Relaxed surfaces of Mn2GeC (P63/mmc)

Miller indices refer to the conventional cell with roughly a = 2.9 Å, c = 11.7 Å. A slab's termination, or an adsorbate's site, needn't be the most stable one. Unless it was free, the lattice is the bulk crystal's, which may come from another functional.

A (10-10) slab (10 C, 10 Ge and 20 Mn atoms, net moment 0.1 μB), relaxed in PBEsol:
40
Lattice="2.9107 0 0 0 11.6496 0 0 0 27.7241" pbc="T T F"
Ge 1.455 8.738 7.215
Mn 0 6.809 8.107
Mn 0 10.66 8.112
C 1.455 0.065 8.834
C 1.455 5.756 8.832
Mn 0 0.937 9.731
Mn 0 4.887 9.73
Ge 0 8.736 9.702
Ge 1.455 2.911 10.294
Mn 1.455 6.803 10.546
Mn 1.455 10.67 10.548
C 0 0.016 11.364
C 0 5.807 11.362
Mn 1.455 1.002 12.187
Mn 1.455 4.823 12.187
Ge 1.455 8.737 12.207
Ge 0 2.912 12.966
Mn 0 6.812 13.036
Mn 0 10.662 13.037
C 1.455 0 13.863
C 1.455 5.825 13.861
Mn 0 0.988 14.689
Mn 0 4.837 14.687
Ge 0 8.737 14.758
Ge 1.455 2.912 15.517
Mn 1.455 6.826 15.537
Mn 1.455 10.648 15.538
C 0 5.841 16.36
C 0 11.632 16.362
Mn 1.455 0.978 17.178
Mn 1.455 4.845 17.176
Ge 1.455 8.736 17.43
Ge 0 2.912 18.022
Mn 0 6.762 17.993
Mn 0 10.711 17.994
C 1.455 5.89 18.89
C 1.455 11.581 18.892
Mn 0 0.984 19.617
Mn 0 4.836 19.612
Ge 1.455 2.913 20.509

A (10-11) slab (10 C, 10 Ge and 20 Mn atoms, net moment 1.5 μB), relaxed in PBEsol with the first 15 atoms held:
40
Lattice="2.9107 0 0 1.4554 11.9192 0 0 0 27.4228" pbc="T T F"
Mn 1.455 11.104 11.662
C 1.455 4.094 11.865
Mn 2.911 9.003 12.068
Mn 2.911 2.954 12.478
Ge 1.455 0.892 12.892
C 1.455 9.787 13.097
Ge 2.911 6.763 13.302
Mn 1.455 4.7 13.716
Mn 2.911 10.571 14.126
C 2.911 3.561 14.329
Mn 1.455 8.47 14.531
Mn 1.455 2.421 14.942
Ge 2.911 0.359 15.355
C 2.911 9.254 15.561
Ge 1.455 6.229 15.766
Mn 2.911 9.937 7.474
Ge 2.911 7.648 8.08
C 1.455 10.917 8.2
Mn 1.455 5.735 8.925
Mn 2.911 11.583 9.294
C 2.911 4.562 9.388
Mn 1.455 9.521 9.625
Mn 1.455 3.507 10.085
Ge 2.911 1.464 10.273
C 2.911 10.314 10.647
Ge 1.455 7.318 10.787
Mn 2.911 5.238 11.281
Mn 2.911 4.191 16.145
Mn 1.455 10.015 16.573
C 1.455 3.079 16.766
Mn 2.911 7.958 17.056
Mn 2.911 1.957 17.376
Ge 2.911 11.805 17.793
C 1.455 8.706 18.072
Ge 2.911 5.756 18.233
Mn 1.455 3.747 18.521
Mn 2.911 9.614 18.978
C 2.911 2.667 19.236
Mn 1.455 1.499 19.707
Ge 1.455 11.365 20.219

A (10-12) slab (10 C, 10 Ge and 20 Mn atoms), relaxed in PBEsol:
40
Lattice="2.9107 0 0 0 12.6937 0 0 0 25.8575" pbc="T T F"
Mn 0 8.783 7.385
Ge 0 6.435 7.597
Mn 1.455 4.41 8.08
C 1.455 9.66 8.246
C 0 3.18 8.292
Ge 0 12.648 8.668
Mn 1.455 1.981 8.788
Mn 0 10.252 9.391
Mn 1.455 8.121 9.476
Ge 1.455 5.697 10.163
Mn 0 3.526 10.256
C 1.455 2.305 10.636
C 0 8.688 10.614
Ge 1.455 11.685 10.944
Mn 0 1.079 11.017
Mn 0 7.127 11.761
Mn 1.455 9.263 11.77
Ge 0 4.688 12.513
Mn 1.455 2.579 12.559
C 0 1.335 12.923
C 1.455 7.682 12.923
Mn 1.455 0.091 13.288
Ge 0 10.677 13.333
Mn 1.455 6.101 14.077
Mn 0 8.237 14.086
Mn 0 1.592 14.829
Ge 1.455 3.68 14.902
C 1.455 0.367 15.21
C 0 6.676 15.233
Mn 0 11.839 15.591
Ge 1.455 9.668 15.684
Mn 1.455 7.243 16.37
Mn 0 5.113 16.455
Mn 1.455 0.69 17.059
Ge 0 2.717 17.179
C 1.455 5.704 17.601
C 0 12.185 17.554
Mn 1.455 10.955 17.766
Ge 0 8.93 18.25
Mn 0 6.581 18.461

A (20-21) slab (18 C, 18 Ge and 36 Mn atoms, net moment 1.3 μB), relaxed in PBEsol with the first 30 atoms held:
72
Lattice="2.9107 0 0 1.4554 23.4352 0 0 0 27.2298" pbc="T T F"
Ge 2.911 2.172 11.318
Mn 1.455 11.927 11.529
Mn 2.911 6.046 11.737
C 2.911 22.622 11.84
Mn 1.455 15.762 11.943
Mn 2.911 9.881 12.152
Ge 1.455 19.636 12.363
C 1.455 4.978 12.467
Ge 2.911 13.754 12.571
Mn 2.911 0.074 12.782
Mn 2.911 17.628 12.99
C 1.455 10.769 13.093
Mn 2.911 3.909 13.197
Mn 2.911 21.463 13.405
Ge 2.911 7.783 13.616
C 1.455 16.56 13.72
Ge 1.455 1.901 13.824
Mn 2.911 11.656 14.035
Mn 1.455 5.775 14.244
C 1.455 22.351 14.347
Mn 2.911 15.491 14.45
Mn 1.455 9.61 14.658
Ge 2.911 19.365 14.869
C 2.911 4.706 14.973
Ge 1.455 13.483 15.078
Mn 2.911 23.238 15.288
Mn 1.455 17.357 15.497
C 2.911 10.497 15.6
Mn 1.455 3.638 15.703
Mn 1.455 21.192 15.912
Ge 1.455 20.186 7.418
Mn 2.911 10.305 7.492
C 1.455 11.358 8.106
Mn 2.911 18.169 8.096
Ge 2.911 8.094 8.345
Mn 2.911 22.029 8.512
C 1.455 17.04 8.701
Mn 2.911 12.143 9.12
Mn 1.455 6.257 9.371
C 1.455 23.001 9.35
Mn 2.911 16.063 9.496
Mn 1.455 10.128 9.677
Ge 1.455 14.041 9.899
Ge 2.911 19.911 9.871
C 2.911 5.133 9.954
Mn 1.455 0.319 10.357
Mn 1.455 17.892 10.516
C 2.911 11.032 10.605
Mn 1.455 4.181 10.782
Mn 1.455 21.742 10.915
Ge 1.455 8.061 11.054
C 2.911 16.812 11.22
C 2.911 16.315 16.211
Ge 2.911 1.646 16.336
Ge 1.455 7.506 16.297
Mn 1.455 11.403 16.517
Mn 2.911 5.482 16.679
Mn 1.455 15.267 16.934
C 2.911 22.036 16.873
Mn 2.911 9.409 17.121
Ge 1.455 19.137 17.374
C 1.455 4.532 17.498
Ge 2.911 13.251 17.562
Mn 1.455 23 17.7
Mn 2.911 17.164 17.891
Mn 2.911 3.416 18.12
C 1.455 10.178 18.109
C 1.455 16.158 18.712
Ge 1.455 1.39 18.79
Mn 2.911 11.158 18.941
Mn 2.911 15.041 19.299
Ge 1.455 13.041 20.009

A (20-23) slab (18 C, 18 Ge and 36 Mn atoms, net moment 1.8 μB), relaxed in PBEsol with the first 25 atoms held:
72
Lattice="2.9107 0 0 1.4554 24.4957 0 0 0 26.2722" pbc="T T F"
C 1.455 3.206 11.24
Mn 2.911 2.01 11.735
Mn 1.455 10.201 11.744
Ge 2.911 18.353 11.739
C 1.455 21.383 11.839
Mn 2.911 8.07 11.935
Mn 1.455 16.26 11.943
Ge 2.911 24.412 11.939
C 2.911 15.064 12.439
Ge 2.911 5.716 12.938
Mn 1.455 13.869 12.934
Mn 2.911 22.059 12.942
C 1.455 8.746 13.038
Mn 1.455 3.623 13.142
Ge 2.911 11.775 13.138
Mn 1.455 19.928 13.134
C 2.911 2.427 13.638
Mn 1.455 1.232 14.133
Mn 2.911 9.422 14.141
Ge 1.455 17.575 14.137
C 2.911 20.605 14.237
Mn 1.455 7.291 14.333
Mn 2.911 15.481 14.341
Ge 1.455 23.634 14.337
C 1.455 14.286 14.836
Mn 2.911 9.401 7.469
Ge 2.911 7.056 7.851
C 1.455 10.319 8.271
Mn 1.455 5.062 8.514
Mn 1.455 21.242 8.615
C 2.911 3.854 8.832
Ge 1.455 18.937 9.056
Mn 1.455 2.704 9.434
Mn 2.911 10.889 9.42
C 2.911 22.173 9.412
Ge 2.911 0.668 9.541
Mn 1.455 8.808 9.571
Mn 2.911 16.977 9.698
C 1.455 15.761 10.014
Ge 1.455 6.505 10.492
Mn 1.455 22.849 10.507
Ge 1.455 12.589 10.586
Mn 2.911 14.636 10.611
C 2.911 9.511 10.656
Mn 2.911 4.375 10.757
Mn 2.911 20.726 10.755
Mn 2.911 13.116 15.321
Mn 1.455 21.263 15.318
Ge 1.455 4.959 15.387
C 2.911 7.976 15.429
Mn 2.911 2.882 15.508
Ge 1.455 10.987 15.6
Mn 2.911 19.164 15.59
C 1.455 1.712 16.016
Mn 2.911 0.532 16.507
Mn 1.455 8.641 16.513
Ge 2.911 16.837 16.538
Mn 1.455 14.802 16.636
C 1.455 19.806 16.676
Ge 2.911 22.921 16.713
Mn 2.911 6.529 16.792
C 2.911 13.657 17.243
Mn 1.455 12.453 17.567
Mn 2.911 20.62 17.667
Mn 1.455 2.194 17.83
Ge 2.911 4.223 17.753
C 1.455 7.226 17.882
Ge 2.911 10.485 18.233
C 2.911 1.048 18.43
Mn 2.911 8.17 18.66
Mn 2.911 24.333 18.783
Ge 1.455 22.236 19.08
